Relaxed structures from a DFT study of H at the coincidence interface of Al(111) with Al2-terminated α-Al2O3(0001)

They can include metastable forms and reference structures, such as a clean host or a free molecule. Learned potentials proposed many of the starting structures, and made any amorphous part.

A periodic cell (Al256H), relaxed in r2SCAN:
257
Lattice="15.9786 0 0 0 15.9786 0 0 0 15.9786" pbc="T T T"
Al 3.99 0.004 0.004
Al 7.988 0 0
Al 11.983 -0.001 -0.001
Al 5.992 1.999 -0.001
Al 9.987 1.998 0
Al 13.987 1.994 0.004
Al 0.003 3.99 0.005
Al 7.991 3.996 0
Al 11.984 3.996 0
Al 2 5.993 -0.001
Al 5.999 6 0
Al 9.987 5.992 0.001
Al 13.981 5.993 0
Al 0 7.989 0
Al 3.996 7.992 0
Al 7.991 7.991 0
Al 11.983 7.99 0.001
Al 1.998 9.987 0.001
Al 5.992 9.987 0
Al 9.985 9.985 0
Al 13.981 9.985 0
Al -0.001 11.982 0
Al 3.995 11.983 0
Al 7.989 11.984 0.001
Al 11.976 11.977 -0.001
Al 1.994 13.985 0.004
Al 5.993 13.982 0
Al 9.985 13.981 0
H 1.002 0.999 0.999
Al 5.992 -0.001 1.999
Al 9.987 0 1.998
Al 13.987 0.004 1.994
Al 3.989 1.994 1.995
Al 7.987 1.997 1.998
Al 11.983 1.999 1.999
Al 1.994 3.991 1.994
Al 5.992 3.994 1.998
Al 9.984 3.996 1.998
Al 13.957 4.019 2.006
Al -0.001 5.995 1.999
Al 3.995 5.994 1.998
Al 7.989 5.992 1.998
Al 11.975 6 1.999
Al 1.998 7.99 1.998
Al 5.992 7.989 1.998
Al 9.985 7.992 1.998
Al 13.981 7.992 1.999
Al 0 9.987 1.998
Al 3.997 9.985 1.998
Al 7.991 9.985 1.998
Al 11.983 9.987 1.998
Al 2 11.984 1.999
Al 6 11.977 1.999
Al 9.987 11.985 1.997
Al 13.981 11.983 1.998
Al 0.003 13.987 1.994
Al 4.019 13.957 2.007
Al 7.991 13.98 1.998
Al 11.983 13.981 1.998
Al 15.908 2.066 2.067
Al 2.066 15.909 2.067
Al 0.004 0.004 3.99
Al 7.991 -0.001 3.996
Al 11.983 0 3.996
Al 1.994 1.994 3.991
Al 5.992 1.998 3.995
Al 9.985 1.998 3.996
Al 13.957 2.006 4.019
Al 3.99 3.991 3.991
Al 7.989 3.995 3.996
Al 11.975 4 4
Al 15.969 4.02 4.02
Al 1.997 5.994 3.996
Al 5.99 5.992 3.995
Al 9.983 5.994 3.996
Al 13.975 6.002 4.001
Al 0 7.992 3.996
Al 3.996 7.99 3.996
Al 7.989 7.989 3.995
Al 11.981 7.994 3.996
Al 1.998 9.985 3.996
Al 5.995 9.985 3.997
Al 9.988 9.989 3.995
Al 13.98 9.987 3.996
Al -0.001 11.984 3.995
Al 4 11.975 4.001
Al 7.992 11.981 3.997
Al 11.986 11.986 3.995
Al 2.007 13.957 4.02
Al 6.001 13.975 4.001
Al 9.987 13.98 3.996
Al 13.986 13.987 3.99
Al 4.019 15.97 4.019
Al 1.999 -0.001 5.994
Al 5.999 -0.001 6
Al 9.987 0.001 5.992
Al 13.981 0 5.993
Al -0.001 1.998 5.995
Al 3.995 1.998 5.994
Al 7.989 1.998 5.993
Al 11.976 1.999 6
Al 1.997 3.995 5.994
Al 5.99 3.994 5.992
Al 9.983 3.995 5.995
Al 13.975 4.001 6.003
Al -0.001 6.001 6.001
Al 3.994 5.991 5.992
Al 7.988 5.993 5.993
Al 11.981 5.994 5.995
Al 1.997 7.99 5.993
Al 5.992 7.989 5.993
Al 9.986 7.991 5.992
Al 13.979 7.993 5.995
Al -0.001 9.987 5.992
Al 3.997 9.984 5.995
Al 7.99 9.987 5.993
Al 11.984 9.989 5.993
Al 1.999 11.977 6
Al 5.993 11.981 5.995
Al 9.989 11.983 5.993
Al 13.981 11.986 5.991
Al 4 13.976 6.002
Al 7.992 13.98 5.995
Al 11.986 13.982 5.991
Al 15.977 13.982 5.992
Al 0 0 7.99
Al 3.996 0 7.992
Al 7.991 0 7.992
Al 11.983 0.001 7.99
Al 1.998 1.998 7.99
Al 5.993 1.998 7.99
Al 9.984 1.997 7.992
Al 13.981 1.998 7.992
Al -0.001 3.996 7.992
Al 3.996 3.996 7.99
Al 7.989 3.995 7.99
Al 11.981 3.996 7.994
Al 1.997 5.993 7.99
Al 5.992 5.993 7.989
Al 9.986 5.992 7.992
Al 13.979 5.995 7.993
Al 0 7.992 7.992
Al 3.995 7.989 7.989
Al 7.989 7.991 7.991
Al 11.982 7.991 7.991
Al 1.998 9.985 7.992
Al 5.993 9.986 7.99
Al 9.987 9.986 7.99
Al 13.981 9.988 7.989
Al -0.001 11.984 7.99
Al 3.997 11.982 7.992
Al 7.99 11.984 7.99
Al 11.984 11.983 7.987
Al 1.998 13.981 7.991
Al 5.995 13.98 7.992
Al 9.988 13.981 7.988
Al 13.98 13.98 7.99
Al 1.998 0 9.987
Al 5.993 0 9.987
Al 9.985 0.001 9.985
Al 13.981 0 9.985
Al 0 1.998 9.988
Al 3.996 1.998 9.985
Al 7.991 1.998 9.985
Al 11.983 1.998 9.987
Al 1.998 3.995 9.986
Al 5.995 3.997 9.985
Al 9.988 3.995 9.989
Al 13.979 3.996 9.987
Al -0.001 5.992 9.987
Al 3.997 5.995 9.985
Al 7.99 5.993 9.987
Al 11.983 5.993 9.989
Al 1.998 7.991 9.985
Al 5.993 7.99 9.987
Al 9.987 7.99 9.986
Al 13.98 7.989 9.988
Al 0 9.985 9.985
Al 3.995 9.987 9.987
Al 7.989 9.986 9.986
Al 11.982 9.986 9.986
Al 1.997 11.984 9.987
Al 5.992 11.984 9.987
Al 9.986 11.984 9.986
Al 13.979 11.982 9.984
Al 0 13.981 9.985
Al 3.996 13.981 9.986
Al 7.989 13.982 9.987
Al 11.98 13.981 9.983
Al -0.001 0 11.983
Al 3.995 0 11.983
Al 7.989 0 11.984
Al 11.976 -0.001 11.977
Al 1.999 1.999 11.984
Al 6 1.999 11.977
Al 9.987 1.997 11.985
Al 13.98 1.998 11.984
Al -0.002 3.995 11.985
Al 4 4.001 11.976
Al 7.992 3.997 11.982
Al 11.986 3.995 11.986
Al 1.999 6 11.977
Al 5.993 5.995 11.982
Al 9.989 5.993 11.983
Al 13.981 5.991 11.986
Al -0.001 7.99 11.984
Al 3.997 7.992 11.982
Al 7.99 7.99 11.984
Al 11.983 7.988 11.984
Al 1.997 9.986 11.984
Al 5.992 9.987 11.984
Al 9.986 9.985 11.984
Al 13.979 9.984 11.982
Al 0 11.976 11.976
Al 3.994 11.985 11.985
Al 7.989 11.983 11.984
Al 11.981 11.982 11.982
Al 1.997 13.981 11.983
Al 5.991 13.982 11.985
Al 9.983 13.981 11.982
Al 13.975 13.976 11.975
Al 1.994 0.004 13.986
Al 5.993 0 13.982
Al 9.985 0 13.981
Al 0.003 1.993 13.987
Al 4.019 2.006 13.958
Al 7.991 1.998 13.98
Al 11.983 1.998 13.981
Al 2.006 4.019 13.958
Al 6 4.001 13.975
Al 9.987 3.996 13.981
Al 13.986 3.99 13.987
Al -0.002 5.992 13.982
Al 4 6.001 13.976
Al 7.992 5.995 13.98
Al 11.986 5.991 13.982
Al 1.998 7.991 13.981
Al 5.995 7.992 13.98
Al 9.988 7.988 13.982
Al 13.979 7.99 13.98
Al 0 9.985 13.981
Al 3.996 9.986 13.981
Al 7.989 9.987 13.982
Al 11.981 9.983 13.981
Al 1.997 11.983 13.981
Al 5.991 11.985 13.982
Al 9.983 11.982 13.981
Al 13.975 11.974 13.976
Al 3.99 13.986 13.986
Al 7.989 13.981 13.981
Al 11.975 13.976 13.977
Al 15.969 13.957 13.957
Al 13.957 15.97 13.958
Al 2.066 2.067 15.909
Al 15.91 15.91 15.91
Al 4.019 4.019 15.97
Al 13.957 13.958 15.971

A periodic cell (Al256H), relaxed in r2SCAN:
257
Lattice="15.9786 0 0 0 15.9786 0 0 0 15.9786" pbc="T T T"
Al 0.002 0.005 0.006
Al 3.991 0.005 0.006
Al 7.992 0 0.001
Al 11.98 0 0.001
Al 9.986 1.998 -0.001
Al 0 3.989 0.006
Al 3.993 3.988 0.006
Al 7.99 3.995 0
Al 11.981 3.995 0
Al 5.993 5.991 0
Al 9.986 5.994 0.001
Al 13.979 5.992 0
Al -0.001 7.99 -0.001
Al 3.994 7.99 -0.001
Al 7.988 7.989 -0.001
Al 11.984 7.989 -0.001
Al 1.996 9.987 -0.001
Al 5.992 9.986 0.001
Al 9.986 9.985 0.001
Al 13.98 9.986 0.001
Al 3.995 11.982 0.001
Al 7.989 11.984 0
Al 11.983 11.984 0
Al 15.977 11.982 0.001
Al 5.992 13.981 -0.001
Al 9.986 13.981 0
Al 13.98 13.981 -0.001
H 1.996 1.997 1.998
Al 4.033 1.997 1.998
Al 7.995 1.997 1.998
Al 11.977 1.997 1.998
Al 15.939 1.997 1.998
Al 1.996 4.033 1.994
Al 6.001 3.999 1.997
Al 9.986 3.996 1.997
Al 13.971 3.999 1.997
Al 3.998 5.998 1.997
Al 7.991 5.994 1.998
Al 11.98 5.994 1.998
Al 15.974 5.998 1.997
Al 1.996 7.995 1.998
Al 5.994 7.99 1.998
Al 9.986 7.99 1.999
Al 13.977 7.99 1.998
Al 3.995 9.986 1.998
Al 7.99 9.986 1.998
Al 11.982 9.986 1.998
Al 15.977 9.986 1.998
Al 1.996 11.978 1.998
Al 5.994 11.982 1.998
Al 9.986 11.983 1.997
Al 13.977 11.982 1.998
Al 3.998 13.974 1.999
Al 7.991 13.979 1.998
Al 11.98 13.979 1.998
Al 15.974 13.974 1.999
Al 1.996 15.94 2.002
Al 6.001 15.974 1.999
Al 9.986 15.977 1.999
Al 13.971 15.974 1.999
Al 0 0.005 3.99
Al 3.993 0.005 3.99
Al 7.99 -0.001 3.996
Al 11.981 -0.001 3.996
Al 1.996 1.993 4.034
Al 6.001 1.996 4
Al 9.986 1.996 3.997
Al 13.971 1.996 4
Al 0.002 3.989 3.99
Al 3.991 3.989 3.99
Al 7.992 3.994 3.995
Al 11.98 3.994 3.995
Al 1.996 6 3.998
Al 5.992 5.991 3.996
Al 9.986 5.991 3.996
Al 13.98 5.991 3.996
Al 3.995 7.99 3.995
Al 7.989 7.989 3.996
Al 11.983 7.989 3.996
Al 15.977 7.99 3.995
Al 1.996 9.986 3.996
Al 5.992 9.987 3.995
Al 9.986 9.987 3.995
Al 13.98 9.987 3.995
Al -0.001 11.983 3.996
Al 3.994 11.983 3.997
Al 7.988 11.984 3.996
Al 11.984 11.984 3.996
Al 1.996 13.972 4.002
Al 5.993 13.981 3.996
Al 9.986 13.979 3.995
Al 13.979 13.981 3.996
Al 5.993 -0.001 5.992
Al 9.986 0 5.995
Al 13.979 -0.001 5.992
Al 3.998 1.996 5.999
Al 7.991 1.997 5.995
Al 11.98 1.997 5.995
Al 15.974 1.996 5.999
Al 1.996 3.997 6.001
Al 5.992 3.995 5.992
Al 9.986 3.995 5.992
Al 13.98 3.995 5.992
Al 3.995 5.991 5.992
Al 7.988 5.991 5.992
Al 11.983 5.991 5.992
Al 15.976 5.991 5.992
Al 1.996 7.992 5.996
Al 5.991 7.989 5.994
Al 9.986 7.989 5.992
Al 13.981 7.989 5.994
Al 3.994 9.986 5.994
Al 7.988 9.987 5.993
Al 11.983 9.987 5.993
Al 15.977 9.986 5.994
Al 1.996 11.982 5.997
Al 5.992 11.984 5.993
Al 9.986 11.984 5.993
Al 13.979 11.984 5.993
Al 3.996 13.981 5.993
Al 7.988 13.981 5.992
Al 11.984 13.981 5.992
Al 15.976 13.981 5.993
Al 1.996 15.971 6.002
Al 7.988 -0.002 7.99
Al 11.984 -0.002 7.99
Al 1.996 1.997 7.995
Al 5.994 1.997 7.991
Al 9.986 1.998 7.991
Al 13.977 1.997 7.991
Al 3.995 3.994 7.992
Al 7.989 3.995 7.99
Al 11.983 3.995 7.99
Al 15.977 3.994 7.992
Al 1.996 5.995 7.993
Al 5.991 5.992 7.99
Al 9.986 5.991 7.99
Al 13.981 5.992 7.99
Al 3.994 7.99 7.991
Al 7.988 7.99 7.991
Al 11.983 7.99 7.991
Al 15.977 7.99 7.991
Al 1.996 9.987 7.992
Al 5.992 9.987 7.99
Al 9.986 9.987 7.991
Al 13.98 9.987 7.99
Al 3.996 11.983 7.99
Al 7.988 11.984 7.99
Al 11.983 11.984 7.99
Al 15.976 11.983 7.99
Al 1.996 13.977 7.992
Al 5.992 13.981 7.99
Al 9.986 13.98 7.99
Al 13.979 13.981 7.99
Al -0.001 15.977 7.991
Al 3.994 15.977 7.991
Al 5.992 -0.001 9.987
Al 9.986 0 9.986
Al 13.98 -0.001 9.987
Al 3.995 1.997 9.987
Al 7.99 1.997 9.987
Al 11.982 1.997 9.987
Al 15.977 1.997 9.987
Al 1.996 3.995 9.987
Al 5.992 3.994 9.988
Al 9.986 3.994 9.988
Al 13.98 3.994 9.987
Al 3.994 5.993 9.987
Al 7.988 5.992 9.988
Al 11.983 5.992 9.988
Al 15.977 5.993 9.987
Al 1.996 7.991 9.988
Al 5.992 7.989 9.988
Al 9.986 7.99 9.989
Al 13.98 7.989 9.988
Al -0.001 9.986 9.987
Al 3.994 9.986 9.987
Al 7.988 9.986 9.987
Al 11.983 9.986 9.987
Al 1.996 11.982 9.987
Al 5.992 11.983 9.986
Al 9.986 11.983 9.986
Al 13.98 11.983 9.986
Al 3.995 13.98 9.987
Al 7.988 13.981 9.986
Al 11.983 13.981 9.986
Al 15.977 13.98 9.987
Al 1.996 15.977 9.987
Al 3.995 0 11.983
Al 7.989 -0.001 11.985
Al 11.983 -0.001 11.985
Al 15.977 0 11.983
Al 1.996 1.997 11.979
Al 5.994 1.997 11.983
Al 9.986 1.996 11.984
Al 13.977 1.997 11.983
Al -0.001 3.996 11.984
Al 3.994 3.996 11.984
Al 7.988 3.995 11.985
Al 11.983 3.995 11.985
Al 1.996 5.996 11.983
Al 5.992 5.992 11.985
Al 9.986 5.992 11.984
Al 13.979 5.992 11.985
Al 3.995 7.989 11.984
Al 7.988 7.989 11.985
Al 11.983 7.989 11.985
Al 15.976 7.989 11.984
Al 1.996 9.986 11.983
Al 5.992 9.985 11.984
Al 9.986 9.985 11.984
Al 13.98 9.985 11.984
Al 3.995 11.983 11.984
Al 7.988 11.982 11.983
Al 11.983 11.982 11.983
Al 15.977 11.983 11.984
Al 1.996 13.978 11.982
Al 5.991 13.98 11.984
Al 9.986 13.981 11.984
Al 13.98 13.98 11.984
Al 9.986 -0.001 13.982
Al 3.998 1.998 13.975
Al 7.991 1.997 13.98
Al 11.98 1.997 13.98
Al 15.974 1.998 13.975
Al 1.996 4.002 13.973
Al 5.993 3.995 13.982
Al 9.986 3.994 13.98
Al 13.979 3.995 13.982
Al 3.996 5.992 13.982
Al 7.988 5.992 13.982
Al 11.984 5.992 13.982
Al 15.976 5.992 13.982
Al 1.996 7.99 13.978
Al 5.992 7.989 13.982
Al 9.986 7.989 13.981
Al 13.979 7.989 13.982
Al 3.994 9.986 13.981
Al 7.988 9.985 13.982
Al 11.983 9.985 13.982
Al 15.977 9.986 13.981
Al 1.996 11.981 13.979
Al 5.991 11.983 13.981
Al 9.986 11.983 13.982
Al 13.98 11.983 13.981
Al 3.995 13.981 13.982
Al 7.988 13.981 13.982
Al 11.983 13.981 13.982
Al 15.976 13.981 13.982
Al 1.996 15.975 13.974
Al 5.992 15.977 13.982
Al 13.98 15.977 13.982
Al 1.996 2.001 15.941
Al 6.001 1.998 15.975
Al 13.971 1.998 15.975
Al 1.996 6.001 15.972
Al 1.996 13.973 15.976

A periodic cell (Al256H), relaxed in r2SCAN:
257
Lattice="15.9786 0 0 0 15.9786 0 0 0 15.9786" pbc="T T T"
Al 0.001 0.001 0
Al 3.994 0.002 0
Al 7.99 0.002 0
Al 11.984 0.001 0
Al 1.998 1.999 0.001
Al 9.987 1.999 0.001
Al 13.982 2 0.001
Al 0 3.996 0.001
Al 3.994 3.997 -0.001
Al 7.99 3.997 -0.001
Al 11.985 3.996 0.001
Al 1.995 5.994 0
Al 9.99 5.994 0
Al 13.982 5.993 0
Al 0.001 7.993 0.001
Al 3.994 7.993 0
Al 7.99 7.993 0
Al 11.984 7.993 0.001
Al 1.997 9.989 0.001
Al 5.992 9.993 0
Al 9.988 9.989 0.001
Al 13.982 9.989 0.001
Al 0.001 11.986 0.001
Al 3.994 11.987 0.001
Al 7.992 11.987 0.001
Al 11.984 11.986 0.001
Al 1.997 13.982 0.001
Al 5.992 13.983 -0.001
Al 9.987 13.982 0.001
Al 13.982 13.982 0
Al 1.998 0.002 1.998
Al 5.992 -0.001 1.995
Al 9.987 0.002 1.998
Al 13.982 0.002 1.999
Al 0.001 2 1.999
Al 3.994 2 1.999
Al 7.991 2 1.999
Al 11.984 2 1.999
Al 1.997 3.996 1.999
Al 5.992 3.994 1.99
Al 9.988 3.996 1.999
Al 13.982 3.996 1.999
Al 3.991 5.996 1.992
Al 7.994 5.996 1.992
Al 11.987 5.994 1.996
Al 15.976 5.994 1.996
Al 1.996 7.992 1.999
Al 5.992 7.999 1.989
Al 9.989 7.992 1.999
Al 13.982 7.991 1.997
Al 0.001 9.989 1.999
Al 3.993 9.989 1.998
Al 7.992 9.989 1.998
Al 11.984 9.989 1.999
Al 1.997 11.986 1.998
Al 5.992 11.988 1.995
Al 9.988 11.986 1.998
Al 13.982 11.986 1.998
Al 0.001 13.982 1.998
Al 3.995 13.984 1.997
Al 7.99 13.983 1.997
Al 11.984 13.983 1.998
Al 0 0.002 3.995
Al 3.994 0.001 3.996
Al 7.99 0.001 3.996
Al 11.985 0.002 3.995
Al 1.997 2 3.995
Al 5.992 1.991 3.993
Al 9.988 2 3.995
Al 13.982 2 3.995
Al 3.998 4.003 4.001
Al 7.987 4.003 4.002
Al 11.987 3.997 3.996
Al 15.976 3.997 3.996
Al 1.988 5.995 3.991
Al 5.992 5.998 3.957
Al 9.997 5.995 3.991
Al 13.982 5.995 3.994
Al -0.002 7.992 3.995
Al 3.996 7.986 4.002
Al 7.989 7.986 4.002
Al 11.986 7.992 3.995
Al 1.996 9.989 3.995
Al 5.992 9.998 3.989
Al 9.989 9.989 3.995
Al 13.982 9.991 3.996
Al 0.001 11.986 3.995
Al 3.995 11.987 3.995
Al 7.99 11.987 3.994
Al 11.984 11.986 3.995
Al 1.997 13.983 3.996
Al 5.992 13.984 3.995
Al 9.988 13.983 3.996
Al 13.982 13.982 3.996
Al 1.995 0.001 5.993
Al 9.99 0.001 5.993
Al 13.982 0.002 5.992
Al 3.991 1.993 5.995
Al 7.994 1.993 5.995
Al 11.987 1.997 5.993
Al 15.976 1.997 5.993
Al 1.988 3.992 5.994
Al 5.992 3.958 5.997
Al 9.997 3.992 5.994
Al 13.982 3.995 5.994
Al 3.956 5.994 5.993
H 5.991 5.993 5.992
Al 8.029 5.994 5.993
Al 11.991 5.994 5.993
Al 15.973 5.994 5.993
Al 1.988 7.996 5.992
Al 5.992 8.03 5.989
Al 9.997 7.996 5.992
Al 13.982 7.993 5.992
Al 3.991 9.995 5.992
Al 7.994 9.995 5.992
Al 11.987 9.991 5.993
Al 15.976 9.991 5.993
Al 1.995 11.988 5.993
Al 5.992 11.991 5.993
Al 9.99 11.988 5.993
Al 13.982 11.987 5.994
Al -0.001 13.983 5.993
Al 3.994 13.983 5.993
Al 7.991 13.983 5.993
Al 11.986 13.983 5.993
Al 5.992 15.975 5.993
Al 0.001 0.002 7.992
Al 3.994 0.002 7.992
Al 7.99 0.002 7.992
Al 11.984 0.002 7.992
Al 1.996 2 7.991
Al 5.992 1.99 7.998
Al 9.989 2 7.991
Al 13.982 1.998 7.99
Al -0.002 3.996 7.991
Al 3.996 4.003 7.984
Al 7.989 4.003 7.985
Al 11.986 3.996 7.991
Al 1.988 5.993 7.995
Al 5.992 5.991 8.029
Al 9.997 5.993 7.995
Al 13.982 5.993 7.992
Al 3.998 7.986 7.985
Al 7.987 7.986 7.984
Al 11.987 7.991 7.99
Al 15.976 7.991 7.99
Al 1.997 9.989 7.992
Al 5.992 9.997 7.993
Al 9.988 9.989 7.992
Al 13.982 9.989 7.991
Al 0 11.986 7.991
Al 3.994 11.988 7.99
Al 7.99 11.988 7.99
Al 11.985 11.986 7.991
Al 1.997 13.984 7.991
Al 5.992 13.983 7.992
Al 9.988 13.984 7.991
Al 13.982 13.985 7.99
Al 1.997 0.002 9.988
Al 5.992 0.001 9.992
Al 9.988 0.002 9.988
Al 13.982 0.002 9.988
Al 0.001 2 9.988
Al 3.993 2 9.988
Al 7.992 2 9.988
Al 11.984 2 9.988
Al 1.996 3.996 9.987
Al 5.992 3.99 9.997
Al 9.989 3.996 9.988
Al 13.982 3.997 9.99
Al 3.991 5.993 9.994
Al 7.994 5.993 9.994
Al 11.987 5.994 9.99
Al 15.976 5.994 9.99
Al 1.997 7.993 9.987
Al 5.992 7.994 9.996
Al 9.988 7.993 9.987
Al 13.982 7.992 9.987
Al 0.001 9.988 9.987
Al 3.994 9.988 9.987
Al 7.991 9.988 9.987
Al 11.984 9.988 9.987
Al 1.998 11.987 9.989
Al 5.992 11.989 9.991
Al 9.987 11.987 9.989
Al 13.982 11.987 9.988
Al 0.001 13.985 9.988
Al 3.994 13.984 9.989
Al 7.991 13.984 9.989
Al 11.984 13.985 9.988
Al 0.001 0.002 11.985
Al 3.994 0.002 11.986
Al 7.992 0.002 11.986
Al 11.984 0.002 11.985
Al 1.997 2 11.985
Al 5.992 1.996 11.987
Al 9.988 2 11.985
Al 13.982 1.999 11.985
Al 0.001 3.996 11.985
Al 3.995 3.996 11.986
Al 7.99 3.996 11.986
Al 11.984 3.996 11.985
Al 1.995 5.994 11.986
Al 5.992 5.994 11.99
Al 9.99 5.994 11.986
Al 13.982 5.995 11.986
Al 0 7.992 11.985
Al 3.994 7.991 11.986
Al 7.99 7.991 11.986
Al 11.985 7.992 11.985
Al 1.998 9.99 11.986
Al 5.992 9.992 11.988
Al 9.987 9.99 11.986
Al 13.982 9.989 11.986
Al 0.001 11.988 11.986
Al 3.994 11.987 11.986
Al 7.991 11.987 11.986
Al 11.984 11.988 11.986
Al 1.997 13.985 11.986
Al 5.992 13.984 11.987
Al 9.988 13.985 11.986
Al 13.982 13.985 11.986
Al 1.997 0.002 13.981
Al 5.992 0 13.982
Al 9.987 0.002 13.981
Al 13.982 0.001 13.981
Al 0.001 1.999 13.981
Al 3.995 1.998 13.982
Al 7.99 1.998 13.982
Al 11.984 1.999 13.981
Al 1.997 3.997 13.982
Al 5.992 3.996 13.982
Al 9.988 3.997 13.982
Al 13.982 3.997 13.981
Al -0.001 5.994 13.982
Al 3.994 5.994 13.982
Al 7.991 5.994 13.982
Al 11.986 5.994 13.982
Al 1.997 7.992 13.983
Al 5.992 7.993 13.982
Al 9.988 7.992 13.983
Al 13.982 7.991 13.984
Al 0.001 9.989 13.983
Al 3.994 9.99 13.982
Al 7.991 9.99 13.982
Al 11.984 9.989 13.983
Al 1.997 11.987 13.984
Al 5.992 11.988 13.983
Al 9.988 11.987 13.983
Al 13.982 11.987 13.984
Al 0.001 13.984 13.982
Al 3.995 13.984 13.982
Al 7.99 13.984 13.982
Al 11.984 13.984 13.982
Al 5.992 1.996 15.977
Al 5.992 5.994 15.974
